Relaxed structures: Fm-3m TaC(100) on P63/mmc Ti3AlC2(0001)

7 cells of TaC(100) on 8 of Ti3AlC2(0001), with [011] along [11-20]; the film is strained by −2.6% and −3.6% in the plane and +0.9% along its normal. The learned potential PET-MAD placed the film on the substrate, for up to three pairs of terminations. DFT then relaxed up to 6 Å on each side of the interface, with the rest of the substrate held and the rest of the film rigid, and the same atoms of each slab alone.

The interface (16 Al, 74 C, 42 Ta and 48 Ti atoms), relaxed in r2SCAN+rVV10:
180
Lattice="3.0669 0 0 0 21.2484 0 0 0 43.2" pbc="T T F"
Al 0.004 -0.002 6.604
Al 1.537 2.654 6.604
Al 0.004 5.311 6.604
Al 1.537 7.967 6.604
Al 0.004 10.623 6.604
Al 1.537 13.279 6.604
Al 0.004 15.935 6.604
Al 1.537 18.591 6.604
Ti 3.066 1.77 8.843
Ti 1.532 4.426 8.843
Ti 3.066 7.082 8.843
Ti 1.532 9.738 8.843
Ti 3.066 12.394 8.843
Ti 1.532 15.05 8.843
Ti 3.066 17.706 8.843
Ti 1.532 20.362 8.843
C 1.533 0.884 9.931
C 3.066 3.54 9.931
C 1.533 6.196 9.931
C 3.066 8.852 9.931
C 1.533 11.508 9.931
C 3.066 14.164 9.931
C 1.533 16.82 9.931
C 3.066 19.476 9.931
Ti 3.065 0 11.212
Ti 1.532 2.656 11.212
Ti 3.065 5.312 11.212
Ti 1.532 7.968 11.212
Ti 3.065 10.624 11.212
Ti 1.532 13.28 11.212
Ti 3.065 15.936 11.212
Ti 1.532 18.592 11.212
C 0 1.771 12.501
C 1.534 4.427 12.501
C 0 7.083 12.501
C 1.534 9.739 12.501
C 0 12.395 12.501
C 1.534 15.051 12.501
C 0 17.707 12.501
C 1.534 20.363 12.501
Ti 1.534 0.885 13.579
Ti 0 3.541 13.579
Ti 1.534 6.197 13.579
Ti 0 8.854 13.579
Ti 1.534 11.51 13.579
Ti 0 14.166 13.579
Ti 1.534 16.822 13.579
Ti 0 19.478 13.579
Al 0 0 15.86
Al 1.534 2.656 15.86
Al 0 5.312 15.86
Al 1.534 7.968 15.86
Al 0 10.624 15.86
Al 1.534 13.28 15.86
Al 0 15.936 15.86
Al 1.534 18.592 15.86
Ti 1.534 0.885 18.14
Ti 0 3.541 18.14
Ti 1.534 6.197 18.14
Ti 0 8.854 18.14
Ti 1.534 11.51 18.14
Ti 0 14.166 18.14
Ti 1.534 16.822 18.14
Ti 0 19.478 18.14
C 0 1.778 19.226
C 1.534 4.437 19.226
C 0 7.082 19.196
C 1.534 9.736 19.169
C 0 12.403 19.197
C 1.534 15.04 19.227
C 0 17.697 19.238
C 1.534 20.359 19.235
Ti 0 10.618 20.438
Ti 1.534 2.687 20.521
Ti 0 5.346 20.55
Ti 1.534 7.969 20.451
Ti 1.534 13.269 20.527
Ti 0 15.9 20.542
Ti 1.534 18.582 20.549
Ti 0 0.009 20.556
C 0 8.891 21.65
C 1.533 11.466 21.662
C 1.534 0.899 21.795
C 0 3.621 21.815
C 1.534 6.258 21.807
C 1.534 16.749 21.794
C 0 14.064 21.88
C 0 19.453 21.885
Ti 0 7.313 22.834
Ti 1.534 9.728 22.785
Ti 0 12.145 22.832
Ti 0 1.879 22.884
Ti 0 17.587 22.904
Ti 1.534 4.51 22.965
Ti 1.534 14.974 22.986
Ti 1.534 20.4 22.977
C 1.533 8.18 24.425
C 1.534 2.233 24.504
C 1.534 11.311 24.67
C 1.534 17.425 24.713
Ta 0 9.728 25.228
C 1.534 14.405 25.215
C 1.534 20.435 25.242
C 1.534 5.143 25.258
Ta 0 0.674 25.409
Ta 0 3.629 25.433
Ta 0 6.637 25.429
Ta 0 12.889 25.422
Ta 0 15.919 25.418
Ta 0 18.925 25.435
C 0 9.765 27.439
C 0 6.718 27.533
Ta 1.534 11.255 27.52
C 0 12.808 27.517
C 0 18.899 27.549
C 0 0.666 27.558
C 0 3.686 27.572
Ta 1.534 5.176 27.578
Ta 1.534 8.267 27.571
Ta 1.534 14.367 27.567
C 0 15.863 27.564
Ta 1.534 17.372 27.598
Ta 1.534 20.421 27.576
Ta 1.534 2.177 27.651
Ta 0 6.733 29.748
Ta 0 9.774 29.704
Ta 0 12.814 29.735
Ta 0 0.648 29.779
C 1.534 2.181 29.814
Ta 0 3.716 29.774
C 1.534 5.222 29.822
C 1.534 8.259 29.773
C 1.534 11.288 29.757
C 1.534 14.324 29.814
Ta 0 15.828 29.764
C 1.534 17.361 29.797
Ta 0 18.895 29.765
C 1.534 20.395 29.822
C 0 0.667 32.035
Ta 1.534 2.185 32.035
C 0 3.702 32.035
Ta 1.534 5.22 32.035
C 0 6.738 32.035
Ta 1.534 8.256 32.035
C 0 9.773 32.035
Ta 1.534 11.291 32.035
C 0 12.809 32.035
Ta 1.534 14.326 32.035
C 0 15.844 32.035
Ta 1.534 17.362 32.035
C 0 18.88 32.035
Ta 1.534 20.398 32.035
Ta 3.066 0.668 34.226
Ta 3.066 3.704 34.226
Ta 3.066 6.739 34.226
Ta 3.066 9.775 34.226
Ta 3.066 12.81 34.226
Ta 3.066 15.846 34.226
Ta 3.066 18.881 34.226
C 1.532 2.186 34.309
C 1.532 5.222 34.309
C 1.532 8.257 34.309
C 1.532 11.293 34.309
C 1.532 14.328 34.309
C 1.532 17.364 34.309
C 1.532 20.399 34.309
Ta 1.536 2.189 36.389
Ta 1.536 5.225 36.389
Ta 1.536 8.26 36.389
Ta 1.536 11.296 36.389
Ta 1.536 14.331 36.389
Ta 1.536 17.367 36.389
Ta 1.536 20.402 36.389
C 0.002 0.671 36.645
C 0.002 3.707 36.645
C 0.002 6.742 36.645
C 0.002 9.778 36.645
C 0.002 12.813 36.645
C 0.002 15.849 36.645
C 0.002 18.884 36.645

The strained slab of Fm-3m TaC(100) alone (42 C and 42 Ta atoms), relaxed in r2SCAN+rVV10:
84
Lattice="3.0669 0 0 0 21.2484 0 0 0 25.6" pbc="T T F"
C 1.533 2.227 7.069
C 1.533 5.263 7.068
C 1.533 8.298 7.069
C 1.533 11.334 7.069
C 1.533 14.369 7.069
C 1.533 17.405 7.069
C 1.533 20.44 7.069
Ta 3.066 0.71 7.312
Ta 3.066 3.745 7.311
Ta 3.066 6.781 7.311
Ta 3.066 9.816 7.312
Ta 3.066 12.851 7.311
Ta 3.066 15.887 7.311
Ta 3.066 18.922 7.311
C 0 0.71 9.392
C 0 3.745 9.392
C 0 6.781 9.391
C 0 9.816 9.392
C 0 12.851 9.392
C 0 15.887 9.391
C 0 18.922 9.391
Ta 1.534 2.227 9.486
Ta 1.534 5.263 9.486
Ta 1.534 8.298 9.486
Ta 1.534 11.334 9.486
Ta 1.534 14.369 9.486
Ta 1.534 17.405 9.486
Ta 1.534 20.44 9.486
Ta 0 0.708 11.62
Ta 0 3.743 11.62
Ta 0 6.779 11.62
Ta 0 9.814 11.62
Ta 0 12.85 11.62
Ta 0 15.885 11.62
Ta 0 18.921 11.62
C 1.534 2.225 11.717
C 1.534 5.261 11.716
C 1.534 8.296 11.717
C 1.534 11.332 11.717
C 1.534 14.368 11.717
C 1.534 17.403 11.717
C 1.534 20.438 11.717
C 3.066 0.709 13.926
Ta 1.533 2.227 13.926
C 3.066 3.744 13.926
Ta 1.533 5.262 13.926
C 3.066 6.78 13.926
Ta 1.533 8.298 13.926
C 3.066 9.815 13.926
Ta 1.533 11.333 13.926
C 3.066 12.851 13.926
Ta 1.533 14.369 13.926
C 3.066 15.886 13.926
Ta 1.533 17.404 13.926
C 3.066 18.922 13.926
Ta 1.533 20.439 13.926
Ta 3.064 0.71 16.117
Ta 3.064 3.746 16.117
Ta 3.064 6.781 16.117
Ta 3.064 9.817 16.117
Ta 3.064 12.852 16.117
Ta 3.064 15.888 16.117
Ta 3.064 18.923 16.117
C 1.53 2.228 16.201
C 1.53 5.264 16.201
C 1.53 8.299 16.201
C 1.53 11.335 16.201
C 1.53 14.37 16.201
C 1.53 17.406 16.201
C 1.53 20.441 16.201
Ta 1.535 2.231 18.28
Ta 1.535 5.267 18.28
Ta 1.535 8.302 18.28
Ta 1.535 11.338 18.28
Ta 1.535 14.373 18.28
Ta 1.535 17.409 18.28
Ta 1.535 20.444 18.28
C 0.001 0.714 18.536
C 0.001 3.749 18.536
C 0.001 6.784 18.536
C 0.001 9.82 18.536
C 0.001 12.855 18.536
C 0.001 15.891 18.536
C 0.001 18.926 18.536
